Relaxed structures from a DFT study of N on O's site in a stack of amorphous Ta2O5 between TiN(001) electrodes with 5.2 more O per nm²

They can include metastable forms and reference structures, such as a clean host or a free molecule. Learned potentials proposed many of the starting structures, and made any amorphous part.

A periodic cell (N66O111Ta40Ti65), relaxed in r2SCAN:
282
Lattice="10.79 0 0 0 10.79 0 -1.1909 1.031 29.9205" pbc="T T T"
Ti 9.649 1.358 0.025
Ti 7.125 2.916 0.069
Ti 0.603 3.797 0.084
Ti 6.349 7.153 0.077
Ti 1.326 10.439 0.08
N 2.61 4.222 0.209
N 0.095 5.888 0.244
N 4.228 6.736 0.248
N 8.404 7.522 0.236
N 7.56 0.88 0.293
N 0.965 1.734 0.286
N 5.064 2.532 0.255
N 9.225 3.352 0.295
N 6.768 5.018 0.277
N 1.79 8.395 0.275
N 5.94 9.226 0.274
N 10.067 10.024 0.295
N 3.414 0.1 0.379
Ti 5.506 0.485 0.384
N 5.504 0.487 2.323
N 9.658 1.314 2.319
Ti 0.946 1.738 2.347
N 7.155 2.966 2.302
Ti 9.231 3.401 2.337
N 0.529 3.81 2.286
Ti 2.612 4.218 2.307
N 4.67 4.639 2.295
Ti 6.753 5.054 2.311
N 8.822 5.458 2.316
Ti 0.104 5.884 2.305
N 2.178 6.293 2.298
Ti 4.235 6.696 2.293
N 6.331 7.114 2.284
Ti 8.415 7.524 2.321
N 10.48 7.945 2.295
Ti 1.787 8.356 2.319
N 3.844 8.783 2.326
N 7.994 9.606 2.313
Ti 10.072 10.016 2.337
N 1.342 10.439 2.304
Ti 7.628 0.893 2.381
N 3.012 2.154 2.369
Ti 5.048 2.61 2.363
Ti 5.915 9.148 2.367
Ti 3.377 10.864 2.384
Ti 5.514 0.479 4.422
N 0.933 1.727 4.45
Ti 0.515 3.816 4.441
N 2.6 4.222 4.424
Ti 4.675 4.637 4.446
Ti 8.818 5.457 4.447
N 0.1 5.875 4.427
N 4.258 6.703 4.437
Ti 6.339 7.116 4.428
N 8.401 7.531 4.448
N 1.762 8.363 4.428
Ti 1.345 10.432 4.443
N 7.582 0.897 4.483
Ti 9.642 1.319 4.454
Ti 3.018 2.151 4.509
N 5.091 2.563 4.467
Ti 7.16 2.981 4.457
N 9.234 3.389 4.459
N 6.746 5.045 4.467
Ti 2.175 6.288 4.46
Ti 10.466 7.935 4.458
Ti 3.845 8.774 4.468
N 5.921 9.189 4.46
Ti 7.993 9.607 4.451
N 10.06 10.027 4.454
N 3.425 10.853 4.469
Ti 0.891 1.7 6.548
Ti 2.618 4.233 6.538
Ti 0.064 5.863 6.536
Ti 1.76 8.376 6.522
N 5.513 0.484 6.583
Ti 7.595 0.893 6.599
N 9.642 1.317 6.615
N 3.018 2.138 6.622
Ti 5.141 2.579 6.582
N 7.168 2.979 6.64
Ti 9.208 3.394 6.592
N 0.518 3.802 6.573
N 4.685 4.624 6.593
Ti 6.747 5.06 6.629
N 8.808 5.464 6.583
N 2.178 6.287 6.582
Ti 4.3 6.673 6.553
N 6.33 7.112 6.59
Ti 8.365 7.519 6.592
N 10.464 7.951 6.585
N 3.845 8.767 6.578
Ti 5.935 9.195 6.576
N 7.991 9.612 6.602
Ti 10.051 10.046 6.561
N 1.344 10.437 6.579
Ti 3.433 10.843 6.553
N 0.961 1.706 8.598
Ti 3.005 2.125 8.604
N 9.257 3.416 8.628
N 2.607 4.199 8.568
N 0.088 5.875 8.6
N 4.251 6.673 8.639
N 8.382 7.527 8.636
N 1.744 8.347 8.561
N 5.905 9.191 8.588
N 3.425 10.867 8.611
N 7.591 0.9 8.703
N 5.098 2.548 8.684
N 6.739 5.062 8.734
Ti 2.177 6.28 8.747
Ti -0.283 7.964 8.724
Ti 3.817 8.729 8.727
N 10.06 10.052 8.658
Ti 0.524 3.826 8.796
Ti 7.216 2.999 8.944
Ti 1.34 10.436 8.929
Ti 5.501 0.466 8.985
Ti 9.703 1.312 9.011
Ti 7.987 9.612 8.982
Ti 4.597 4.562 9.089
Ti 8.84 5.529 9.125
Ti 6.275 7.129 9.051
O 3.626 8.82 10.521
O 0.646 3.696 10.562
O 2.16 6.136 10.612
O -0.319 7.973 10.562
O 7.532 3.119 10.735
O 7.753 9.5 10.742
O 1.602 10.43 10.683
O 5.225 11.009 10.708
O 10.043 1.482 10.79
O 4.22 4.273 10.815
O 6.164 7.442 10.784
O 8.993 5.796 10.881
O 3.189 1.673 11.288
Ta 3.425 10.435 11.456
Ta 0.242 2.552 12.07
Ta 9.868 7.199 12.1
Ta 6.673 8.77 12.232
Ta 3.923 3.041 12.416
Ta 2.224 5.676 12.371
O 5.75 2.751 12.479
Ta 7.561 3.43 12.612
O 9.584 3.461 12.723
O 1.942 3.669 12.698
O 4.735 9.487 12.678
O 0.397 5.997 12.799
O 8.174 7.734 12.834
O 2.937 7.245 12.97
O -0.071 8.674 12.999
O 0.73 1.066 13.159
O 6.964 5.084 13.238
O 2.52 10.019 13.209
O 7.058 10.335 13.229
O 4.072 4.934 13.351
O 5.661 7.536 13.586
O 7.766 2.17 13.989
Ta 0.618 10.077 14.011
O 3.827 2.039 14.1
Ta 3.746 8.587 14.178
O 9.513 10.641 14.176
Ta 5.576 5.791 14.472
Ta 7.848 11.204 14.757
O 1.76 8.409 14.957
O 5.682 4.022 15.434
O 4.188 6.936 15.407
O 4.302 9.796 15.51
Ta 4.57 2.506 15.75
O 7.332 9.542 15.743
O 6.045 1.026 15.761
O 7.003 6.35 15.803
O 9.943 7.843 15.795
O 0.688 5.576 15.932
O 0.566 10.459 15.882
O 3.143 3.559 16.246
O 0.586 2.632 16.407
Ta 8.22 7.995 16.433
O 8.872 1.073 16.485
Ta 1.089 7.363 16.574
Ta 0.106 1.016 17.12
Ta 1.497 4.274 17.135
Ta 5.344 10.37 17.122
O 2.613 8.351 17.338
O 5.618 8.467 17.298
O 4.209 1.381 17.372
O 7.525 3.336 17.487
O 2.481 5.986 17.475
Ta 4.117 7.177 17.53
O 5.154 5.513 17.574
Ta 6.982 5.152 17.672
O 8.376 6.508 17.835
O 8.683 8.949 17.954
O 6.778 11.124 18.236
O 1.581 11.362 18.202
Ta 8.068 1.676 18.295
O 0.192 7.571 18.256
N 0.374 4.398 18.648
O 9.86 1.221 18.742
O 4.12 10.174 18.689
O 2.569 3.064 18.756
Ta 3.114 1.219 19.196
O 4.373 7.491 19.336
Ta 9.393 7.688 19.355
O 6.945 5.168 19.497
O 8.002 2.428 20.055
O 7.431 7.948 20.113
Ta 1.211 3.761 20.198
O 4.676 1.382 20.362
Ta 3.58 8.92 20.354
O 9.193 6.225 20.46
O 9.693 9.014 20.739
O 2.498 10.515 20.666
O 1.866 1.934 20.758
O 2.418 5.032 20.805
O 7.069 10.622 21.124
O -0.438 3.482 21.221
Ta 7.196 6.287 21.157
O 2.642 7.643 21.262
O 5.321 6.035 21.409
O 4.803 9.332 21.641
Ta 8.562 3.113 21.765
Ta 8.109 9.22 21.772
Ta 5.646 0.904 21.977
Ta 3.528 5.979 22.128
O 7.893 4.777 22.2
O 6.725 2.301 22.328
Ta 2.046 0.823 22.428
O 7.457 7.62 22.591
O 3.968 1.516 22.906
O 3.938 4.386 23.102
O 0.391 11.091 23.053
O 1.778 5.927 23.208
O 9.156 2.175 23.307
O 8.789 10.107 23.28
O 1.773 2.49 23.359
O 4.166 7.337 23.398
O 2.821 10.05 23.446
O 5.791 10.472 23.56
Ta 4.41 9.183 23.763
Ta 3.35 3.002 24.315
Ta 9.678 11.478 24.346
Ta 1.389 5.899 24.959
O 0.448 7.63 24.991
O 5.167 3.092 25.259
O 2.47 4.296 25.358
O -0.252 5.044 25.445
O 0.267 1.368 25.56
O 4.6 8.797 25.619
O 8.328 1.217 25.739
O 3.007 1.502 25.666
O 7.856 4.282 25.85
O 9.564 9.99 25.842
O 5.487 5.963 25.953
O 2.64 6.91 26.019
O 1.333 9.844 26.296
Ta 6.076 4.22 26.354
O 9.213 7.21 26.415
Ta -0.064 8.578 26.5
Ta 9.163 5.425 26.71
Ta 4.327 7.238 26.702
Ta 1.666 11.694 26.781
Ta 8.783 11.2 27.376
O 1.87 2.526 28.035
O 7.621 5.997 28.05
O 0.785 7.627 28.036
O 5.839 3.746 28.121
O 3.691 5.872 28.113
O 9.35 9.254 28.139
O 7.071 10.713 28.093
O -0.086 11.461 28.126
O 8.544 2.192 28.186
O -0.644 4.827 28.178
O 5.034 8.16 28.192
O 2.714 10.55 28.178
Ti 1.846 3.064 29.705
Ti 3.475 5.668 29.83
Ti 7.605 6.388 29.755
Ti 0.997 7.403 29.791
Ti 2.679 9.933 29.804
Ti 9.254 8.952 29.914
Ti 6.779 10.662 29.887

A periodic cell (N65O112Ta40Ti65), relaxed in r2SCAN:
282
Lattice="10.79 0 0 0 10.79 0 -1.1909 1.031 29.9205" pbc="T T T"
Ti 9.654 1.373 0.048
Ti 10.455 7.931 0.018
Ti 7.135 2.934 0.088
Ti 0.61 3.811 0.106
Ti 6.348 7.162 0.065
Ti 1.337 10.455 0.113
N 2.616 4.231 0.221
N 8.409 7.531 0.24
N 7.569 0.894 0.299
N 0.977 1.748 0.292
N 5.067 2.546 0.265
N 9.231 3.364 0.305
N 6.77 5.034 0.286
N 0.104 5.906 0.256
N 4.231 6.753 0.257
N 1.802 8.409 0.283
N 5.946 9.237 0.275
N 10.076 10.039 0.296
N 3.425 0.114 0.385
Ti 5.515 0.501 0.391
N 5.517 0.498 2.33
N 9.672 1.326 2.324
N 7.166 2.979 2.305
Ti 9.244 3.41 2.346
N 0.542 3.823 2.293
Ti 2.623 4.227 2.322
N 4.68 4.651 2.299
Ti 6.762 5.069 2.323
N 8.834 5.47 2.31
Ti 0.118 5.898 2.317
N 2.192 6.305 2.303
Ti 4.249 6.71 2.305
N 6.341 7.126 2.288
Ti 8.421 7.537 2.33
N 10.493 7.958 2.298
Ti 1.802 8.37 2.331
N 3.857 8.796 2.327
N 8.006 9.618 2.313
Ti 10.083 10.029 2.343
N 1.355 10.452 2.307
Ti 3.394 0.09 2.392
Ti 7.638 0.904 2.386
Ti 0.964 1.75 2.356
N 3.024 2.166 2.375
Ti 5.058 2.618 2.37
Ti 5.927 9.16 2.371
Ti 5.531 0.49 4.425
Ti 0.535 3.827 4.446
N 2.618 4.232 4.435
Ti 8.837 5.468 4.447
N 0.119 5.887 4.434
N 4.276 6.714 4.442
Ti 6.354 7.129 4.434
N 1.781 8.374 4.437
Ti 1.364 10.444 4.445
N 7.601 0.908 4.484
Ti 9.664 1.33 4.46
N 0.953 1.739 4.458
Ti 3.037 2.16 4.515
N 5.109 2.573 4.473
Ti 7.178 2.99 4.458
N 9.253 3.401 4.461
Ti 4.692 4.647 4.454
N 6.764 5.057 4.469
Ti 2.195 6.301 4.467
N 8.42 7.543 4.452
Ti 10.488 7.948 4.463
Ti 3.862 8.786 4.476
N 5.939 9.201 4.462
Ti 8.012 9.619 4.455
N 10.079 10.038 4.458
N 3.444 10.865 4.479
Ti 0.091 5.88 6.541
Ti 1.784 8.385 6.532
N 5.537 0.492 6.586
Ti 7.618 0.902 6.588
N 9.669 1.326 6.62
Ti 0.93 1.71 6.558
N 3.043 2.147 6.641
Ti 5.157 2.579 6.588
N 7.193 2.988 6.634
Ti 9.237 3.408 6.587
N 0.542 3.813 6.577
Ti 2.637 4.235 6.551
N 4.709 4.635 6.61
Ti 6.778 5.074 6.615
N 8.834 5.477 6.585
N 2.203 6.297 6.597
Ti 4.318 6.687 6.553
N 6.354 7.124 6.595
Ti 8.393 7.528 6.59
N 10.49 7.962 6.593
N 3.867 8.779 6.585
Ti 5.958 9.203 6.576
N 8.017 9.621 6.609
Ti 10.078 10.052 6.562
N 1.37 10.446 6.589
Ti 3.454 10.861 6.566
N 0.99 1.719 8.605
N 9.282 3.428 8.613
N 2.626 4.21 8.577
N 0.117 5.89 8.61
N 4.28 6.688 8.642
N 8.412 7.537 8.643
N 1.774 8.354 8.577
N 5.936 9.201 8.587
N 3.454 10.871 8.626
N 7.622 0.908 8.696
Ti 3.036 2.132 8.665
N 5.143 2.543 8.658
N 6.773 5.078 8.722
Ti -0.252 7.97 8.733
Ti 3.844 8.739 8.724
N 10.086 10.058 8.659
Ti 0.545 3.841 8.776
Ti 2.211 6.281 8.773
Ti 7.248 3.004 8.921
Ti 1.362 10.447 8.929
Ti 5.544 0.479 8.964
Ti 9.722 1.317 8.974
Ti 4.663 4.587 8.998
Ti 6.307 7.144 9.035
Ti 8.019 9.623 8.957
Ti 8.863 5.541 9.124
O 3.671 8.85 10.536
O 0.615 3.752 10.556
O -0.268 7.985 10.588
O 7.587 3.138 10.713
O 4.353 4.246 10.725
O 2.232 6.12 10.666
O 7.784 9.521 10.739
O 1.635 10.449 10.686
O 5.279 11.036 10.7
O 10.06 1.474 10.77
O 6.198 7.46 10.78
O 9.025 5.817 10.891
O 3.22 1.742 11.12
Ta 3.473 10.487 11.411
Ta 0.261 2.554 12.01
Ta 9.888 7.203 12.105
Ta 6.717 8.782 12.191
Ta 3.989 3.102 12.311
O 5.803 2.749 12.444
Ta 2.222 5.65 12.421
Ta 7.6 3.438 12.583
O 1.968 3.645 12.639
O 9.613 3.423 12.739
O 4.811 9.539 12.67
O 8.185 7.737 12.823
O 0.38 5.993 12.854
O 0.887 1.092 13.079
O 2.886 7.225 13.111
O -0.065 8.701 13.055
O 4.041 4.909 13.24
O 7.014 5.089 13.205
O 2.6 9.99 13.177
O 7.125 10.347 13.237
O 5.605 7.534 13.553
Ta 0.688 10.15 13.94
O 3.917 1.929 13.959
O 7.753 2.234 14.036
Ta 3.851 8.563 14.101
O 9.605 10.828 14.076
Ta 5.741 5.794 14.548
Ta 7.927 11.251 14.701
O 1.795 8.511 14.999
O 5.593 4.009 15.399
O 4.34 6.821 15.52
O 4.304 9.697 15.548
Ta 4.612 2.382 15.611
O 7.135 6.456 15.65
O 6.066 0.95 15.729
O 7.579 9.531 15.684
O 0.582 10.522 15.822
O 3.045 3.449 15.96
O 9.825 7.851 15.975
O 1.138 5.852 16.404
O 8.892 1.064 16.523
Ta 0.984 7.669 16.524
Ta 8.04 7.994 16.561
O 0.594 2.72 16.666
Ta 0.105 1.031 17.122
Ta 5.292 10.339 17.123
O 4.178 1.325 17.237
O 5.836 8.439 17.246
Ta 1.974 4.152 17.337
O 2.696 7.947 17.431
Ta 4.327 6.988 17.603
O 7.759 3.265 17.72
O 3.246 5.442 17.895
O 5.832 5.611 17.902
O 8.67 6.367 18.074
O 8.474 8.845 18.212
O 6.752 11.044 18.239
O 1.592 11.284 18.151
O 0.27 8.133 18.318
Ta 8.125 1.494 18.415
Ta 7.45 4.993 18.396
O 2.752 2.969 18.583
O 4.051 10.12 18.624
O 0.433 4.37 18.701
O 9.887 0.968 18.791
Ta 3.004 1.192 19.23
O 4.622 7.604 19.339
Ta 9.592 7.886 19.45
O 8.019 2.161 20.205
O 7.458 4.817 20.236
O 4.662 1.23 20.322
Ta 3.531 8.887 20.288
O -0.383 6.383 20.438
Ta 0.507 4.75 20.468
O 7.821 7.459 20.548
O 2.403 10.434 20.622
O 1.871 1.946 20.697
O 2.326 4.902 20.824
O 9.63 9.171 20.836
O 2.574 7.528 21.058
O 6.99 10.484 21.279
O -0.748 3.679 21.37
O 5.153 5.965 21.423
Ta 6.936 6.205 21.729
O 4.645 9.339 21.67
Ta 8.253 3.119 21.89
Ta 5.467 0.853 22
Ta 8.039 9.159 21.955
Ta 3.303 5.929 22.177
Ta 1.893 0.912 22.318
O 6.463 2.361 22.299
O 7.738 4.811 22.727
O 3.84 1.541 22.841
O 7.063 7.717 22.893
O 0.203 11.203 22.922
O 1.52 5.848 23.126
O 3.836 4.409 23.158
O 8.929 2.098 23.27
O 1.668 2.511 23.371
O 3.892 7.342 23.362
O 8.753 9.982 23.422
O 2.636 10.105 23.407
O 5.573 10.489 23.623
Ta 4.184 9.202 23.772
Ta 3.234 2.975 24.356
Ta 9.664 11.468 24.399
Ta 1.249 5.875 24.948
O 0.399 7.629 24.999
O 5.081 3.119 25.258
O 2.325 4.257 25.355
O 0.262 1.345 25.527
O -0.357 5.051 25.463
O 4.359 8.775 25.612
O 2.973 1.485 25.67
O 8.322 1.252 25.758
O 7.784 4.303 25.889
O 9.555 10.017 25.864
O 5.423 5.995 25.951
O 2.551 6.789 26.021
O 1.308 9.831 26.306
Ta 5.997 4.239 26.361
O 9.177 7.232 26.427
Ta -0.095 8.577 26.545
Ta 4.22 7.209 26.734
Ta 9.068 5.455 26.784
Ta 1.654 11.668 26.833
Ta 8.777 11.227 27.412
O 1.879 2.523 28.036
O 0.778 7.64 28.047
O 5.805 3.763 28.126
O 3.656 5.869 28.136
O 7.594 6.03 28.085
O 9.363 9.272 28.149
O 7.073 10.725 28.108
O -0.076 11.484 28.121
O 8.546 2.215 28.198
O -0.663 4.855 28.188
O 4.999 8.161 28.176
O 2.707 10.559 28.18
Ti 1.851 3.074 29.712
Ti 7.604 6.415 29.815
Ti 1.005 7.42 29.818
Ti 2.683 9.941 29.83
Ti 3.471 5.668 29.877
Ti 6.784 10.672 29.914

A periodic cell (N66O111Ta40Ti65), relaxed in HSE06:
282
Lattice="10.79 0 0 0 10.79 0 -1.1909 1.031 29.9205" pbc="T T T"
Ti 10.432 7.93 0.045
Ti 7.966 9.658 0.024
Ti 9.649 1.384 0.069
Ti 7.11 2.914 0.114
Ti 0.631 3.823 0.128
Ti 6.349 7.177 0.091
Ti 1.318 10.44 0.121
N 2.605 4.234 0.246
N 7.56 0.897 0.324
N 0.967 1.753 0.319
N 5.07 2.539 0.29
N 9.222 3.364 0.335
N 6.768 5.034 0.313
N 0.1 5.91 0.285
N 4.223 6.751 0.284
N 8.401 7.533 0.265
N 1.792 8.418 0.31
N 5.941 9.244 0.298
N 10.079 10.038 0.327
N 3.427 0.116 0.416
Ti 5.521 0.498 0.438
N 5.514 0.501 2.34
N 9.664 1.327 2.321
N 7.162 2.978 2.313
N 0.531 3.826 2.3
Ti 2.62 4.211 2.345
N 4.671 4.651 2.293
Ti 6.748 5.098 2.336
N 8.827 5.473 2.319
Ti 0.105 5.911 2.342
N 2.183 6.309 2.314
Ti 4.262 6.678 2.326
N 6.332 7.128 2.279
N 10.485 7.959 2.306
N 3.85 8.802 2.335
N 8.001 9.618 2.323
N 1.348 10.454 2.298
Ti 3.335 0.118 2.418
Ti 7.672 0.895 2.421
Ti 0.932 1.728 2.373
N 3.02 2.171 2.377
Ti 5.065 2.666 2.404
Ti 9.229 3.407 2.363
Ti 8.392 7.54 2.352
Ti 1.817 8.398 2.359
Ti 5.895 9.12 2.4
Ti 10.118 10.037 2.366
Ti 5.539 0.48 4.441
Ti 9.625 1.353 4.45
Ti 0.542 3.88 4.446
N 2.612 4.238 4.426
Ti 4.658 4.645 4.444
Ti 8.876 5.45 4.446
N 0.108 5.888 4.425
N 4.264 6.722 4.444
Ti 6.371 7.154 4.417
N 1.769 8.37 4.434
Ti 7.978 9.654 4.446
Ti 1.364 10.42 4.436
N 7.59 0.913 4.485
N 0.947 1.744 4.454
Ti 3.054 2.152 4.51
N 5.096 2.572 4.467
Ti 7.144 2.958 4.452
N 9.243 3.402 4.457
N 6.755 5.053 4.467
Ti 2.138 6.309 4.459
N 8.413 7.543 4.453
Ti 10.464 7.898 4.456
Ti 3.875 8.796 4.466
N 5.935 9.201 4.462
N 10.063 10.036 4.457
N 3.439 10.857 4.467
Ti 0.882 1.674 6.519
Ti 5.172 2.619 6.546
Ti 2.633 4.216 6.513
Ti 0.071 5.888 6.499
Ti 4.339 6.651 6.527
Ti 1.79 8.417 6.496
Ti 5.922 9.17 6.546
Ti 10.097 10.062 6.537
Ti 3.402 10.884 6.526
N 5.524 0.49 6.56
Ti 7.642 0.881 6.56
N 9.651 1.325 6.611
N 3.028 2.152 6.617
N 7.187 2.989 6.618
Ti 9.205 3.4 6.561
N 0.528 3.815 6.553
N 4.698 4.629 6.597
Ti 6.76 5.096 6.6
N 8.826 5.48 6.57
N 2.196 6.29 6.576
N 6.341 7.126 6.585
Ti 8.356 7.533 6.566
N 10.482 7.962 6.575
N 3.852 8.778 6.569
N 8.001 9.616 6.588
N 1.36 10.442 6.582
N 2.61 4.206 8.534
N 1.764 8.348 8.539
N 0.989 1.713 8.559
Ti 3.014 2.125 8.592
N 5.122 2.54 8.617
N 9.264 3.422 8.575
N 0.11 5.893 8.578
N 4.266 6.693 8.605
N 8.402 7.543 8.606
N 5.919 9.194 8.554
N 10.076 10.057 8.621
N 3.436 10.878 8.573
N 7.614 0.903 8.666
Ti 0.541 3.85 8.732
N 6.762 5.071 8.688
Ti 2.189 6.288 8.746
Ti -0.258 7.96 8.704
Ti 3.834 8.731 8.7
Ti 5.517 0.481 8.916
Ti 9.711 1.315 8.946
Ti 7.243 3.004 8.901
Ti 7.999 9.622 8.945
Ti 1.359 10.436 8.893
Ti 4.631 4.56 8.99
Ti 6.291 7.145 9.024
Ti 8.865 5.547 9.08
O 0.585 3.715 10.486
O -0.277 7.997 10.537
O 3.658 8.859 10.481
O 2.232 6.113 10.624
O 1.635 10.434 10.627
O 5.241 11.04 10.633
O 10.047 1.463 10.704
O 7.558 3.133 10.667
O 4.329 4.205 10.667
O 6.194 7.441 10.73
O 7.744 9.52 10.699
O 9.031 5.826 10.809
O 3.191 1.703 11.153
Ta 3.455 10.484 11.395
Ta 0.242 2.549 11.975
Ta 9.894 7.22 12.067
Ta 6.707 8.781 12.199
Ta 3.951 3.078 12.328
O 5.772 2.757 12.394
Ta 2.212 5.65 12.385
Ta 7.561 3.416 12.554
O 1.902 3.635 12.576
O 4.789 9.522 12.625
O 9.58 3.4 12.674
O 0.358 5.987 12.792
O 8.181 7.703 12.754
O 0.824 1.065 13.021
O -0.078 8.688 13.024
O 2.863 7.208 13.106
O 2.586 9.99 13.145
O 3.956 4.873 13.156
O 7.011 5.062 13.197
O 7.134 10.268 13.263
O 5.607 7.533 13.522
Ta 0.667 10.145 13.929
O 3.902 1.964 13.954
O 7.735 2.186 13.962
Ta 3.84 8.563 14.086
O 9.584 10.781 14.095
Ta 5.816 5.827 14.587
Ta 7.925 11.251 14.744
O 1.781 8.542 14.978
O 5.584 4.049 15.366
O 4.376 6.825 15.494
O 4.335 9.677 15.507
Ta 4.551 2.439 15.635
O 7.193 6.482 15.639
O 6.073 0.947 15.713
O 7.58 9.555 15.728
O 0.619 10.601 15.781
O 3.053 3.43 16.009
O 9.841 7.897 15.989
O 1.178 5.875 16.367
O 8.903 1.096 16.49
Ta 1.008 7.664 16.524
O 0.641 2.726 16.633
Ta 8.079 8.03 16.61
Ta 0.133 1.068 17.11
Ta 5.32 10.354 17.099
O 4.202 1.3 17.222
O 5.843 8.449 17.244
O 2.721 7.969 17.386
Ta 1.916 4.182 17.474
Ta 4.332 6.992 17.595
O 7.76 3.282 17.711
O 3.267 5.464 17.896
O 5.867 5.63 17.864
O 8.662 6.407 18.065
O 8.514 8.869 18.236
O 6.767 11.064 18.216
O 1.595 11.31 18.16
O 0.293 8.082 18.328
Ta 8.128 1.523 18.412
Ta 7.47 5.012 18.382
O 2.832 2.954 18.607
O 4.077 10.126 18.623
N 0.424 4.384 18.707
O 9.883 1.005 18.758
Ta 3.026 1.187 19.234
O 4.615 7.599 19.328
Ta 9.626 7.868 19.475
O 7.994 2.167 20.193
O 7.443 4.857 20.213
Ta 3.572 8.902 20.297
O 4.67 1.193 20.359
Ta 0.493 4.749 20.471
O -0.439 6.386 20.483
O 7.827 7.49 20.555
O 2.414 10.41 20.629
O 1.916 1.917 20.724
O 2.332 4.935 20.866
O 9.67 9.158 20.857
O 2.631 7.548 21.085
O 7.032 10.46 21.33
O -0.777 3.637 21.363
O 5.184 5.984 21.474
Ta 6.969 6.198 21.726
O 4.677 9.355 21.686
Ta 8.275 3.087 21.899
Ta 5.491 0.813 22.018
Ta 8.093 9.136 21.975
Ta 3.313 5.929 22.174
Ta 1.934 0.898 22.334
O 6.484 2.311 22.315
O 7.744 4.777 22.703
O 3.858 1.521 22.877
O 7.159 7.682 22.915
O 0.246 11.208 22.979
O 3.847 4.402 23.171
O 1.575 5.896 23.195
O 8.936 2.064 23.293
O 1.698 2.497 23.389
O 3.929 7.348 23.381
O 2.658 10.082 23.408
O 8.807 9.961 23.452
O 5.587 10.468 23.652
Ta 4.199 9.187 23.78
Ta 3.256 2.978 24.345
Ta 9.682 11.453 24.404
Ta 1.286 5.871 24.998
O 0.43 7.629 25.075
O 5.088 3.127 25.298
O 2.344 4.257 25.361
O -0.335 5.064 25.516
O 0.26 1.344 25.574
O 4.389 8.764 25.635
O 2.969 1.504 25.71
O 8.341 1.235 25.796
O 7.785 4.335 25.934
O 9.57 10.015 25.909
O 5.429 5.99 26.013
O 2.573 6.783 26.082
Ta 6.001 4.236 26.397
O 1.315 9.844 26.36
O 9.191 7.239 26.476
Ta -0.081 8.587 26.587
Ta 9.088 5.468 26.809
Ta 4.239 7.232 26.756
Ta 1.65 11.686 26.844
Ta 8.777 11.221 27.435
O 1.874 2.52 28.095
O 7.616 6.047 28.139
O 0.778 7.657 28.108
O 8.541 2.206 28.244
O 5.811 3.769 28.164
O -0.672 4.858 28.231
O 3.661 5.876 28.185
O 4.99 8.167 28.219
O 9.354 9.275 28.195
O 2.694 10.565 28.231
O 7.074 10.735 28.158
O -0.087 11.487 28.163
Ti 1.86 3.055 29.755
Ti 7.599 6.4 29.847
Ti 3.465 5.681 29.891
Ti 0.998 7.445 29.861
Ti 2.687 9.962 29.856
